Relaxed crystal structures

Ca3Co2PdN2 (P-4m2), relaxed in r2SCAN:
{"group": "P-4m2", "cell": {"a": 3.54, "c": 10.616}, "sites": [["Pd", "1a", 0, 0, 0], ["Ca", "1c", 0.5, 0.5, 0.5], ["Ca", "2f", 0.5, 0.5, 0.1665], ["Co", "2e", 0, 0, 0.3322], ["N", "2g", 0, 0.5, 0.3338]]}

ThCoGeN (P4/nmm), relaxed in r2SCAN:
{"group": "P4/nmm", "origin": 2, "cell": {"a": 4.089, "c": 8.328}, "sites": [["Th", "2c", 0.25, 0.25, 0.1377], ["Co", "2b", 0.75, 0.25, 0.5], ["Ge", "2c", 0.25, 0.25, 0.6369], ["N", "2a", 0.75, 0.25, 0]]}

NaCo2ThN2 (P-4m2), relaxed in r2SCAN:
{"group": "P-4m2", "cell": {"a": 3.612, "c": 7.094}, "sites": [["Th", "1b", 0.5, 0.5, 0], ["Na", "1c", 0.5, 0.5, 0.5], ["Co", "2e", 0, 0, 0.2421], ["N", "2g", 0, 0.5, 0.2437]]}

Th3Co3Sn4 (I-43d), relaxed in r2SCAN:
{"group": "I-43d", "cell": {"a": 9.71}, "sites": [["Th", "12a", 0.375, 0, 0.25], ["Co", "12b", 0.875, 0, 0.25], ["Sn", "16c", 0.0746, 0.0746, 0.0746]]}

Ti7Co6Sn7 (R3), relaxed in r2SCAN:
{"group": "R3", "cell": {"a": 11.052, "c": 10.241}, "sites": [["Sn", "3a", 0, 0, 0], ["Sn", "9b", 0.135, 0.4248, 0.0006], ["Sn", "9b", 0.8496, 0.5698, 0.0089], ["Ti", "3a", 0, 0, 0.5183], ["Ti", "9b", 0.146, 0.4256, 0.5044], ["Ti", "9b", 0.8783, 0.5968, 0.4988], ["Co", "9b", 0.1491, 0.4298, 0.2483], ["Co", "9b", 0.8584, 0.5738, 0.2604]]}

Sc7Co8Sn7 (R3), relaxed in r2SCAN:
{"group": "R3", "cell": {"a": 11.616, "c": 10.748}, "sites": [["Sn", "3a", 0, 0, 0], ["Sn", "9b", 0.143, 0.4284, -0.0001], ["Sn", "9b", 0.8585, 0.5738, -0.0004], ["Sc", "3a", 0, 0, 0.4965], ["Sc", "9b", 0.139, 0.4257, 0.501], ["Sc", "9b", 0.857, 0.5723, 0.4999], ["Co", "3a", 0, 0, 0.2477], ["Co", "9b", 0.1473, 0.4315, 0.2528], ["Co", "9b", 0.8559, 0.5693, 0.2487], ["Co", "3a", 0, 0, 0.7492]]}

NaCo2ThN2 (P42/nnm), relaxed in r2SCAN:
{"group": "P4_2/nnm", "origin": 1, "cell": {"a": 5.111, "c": 6.85}, "sites": [["Th", "2a", 0, 0, 0], ["Na", "2b", 0, 0, 0.5], ["Co", "4d", 0, 0.5, 0.25], ["N", "4e", 0.25, 0.25, 0.25]]}

KCo2ThN2 (P42/mcm), relaxed in r2SCAN:
{"group": "P4_2/mcm", "cell": {"a": 5.204, "c": 7.493}, "sites": [["Th", "2b", 0, 0, 0.25], ["K", "2d", 0.5, 0.5, 0.25], ["Co", "4f", 0, 0.5, 0], ["N", "4i", 0.2117, 0.2117, 0]]}

SrLaCo2N2 (P42/nnm), relaxed in r2SCAN:
{"group": "P4_2/nnm", "origin": 1, "cell": {"a": 5.101, "c": 7.635}, "sites": [["La", "2a", 0, 0, 0], ["Sr", "2b", 0, 0, 0.5], ["Co", "4d", 0, 0.5, 0.25], ["N", "4e", 0.25, 0.25, 0.25]]}
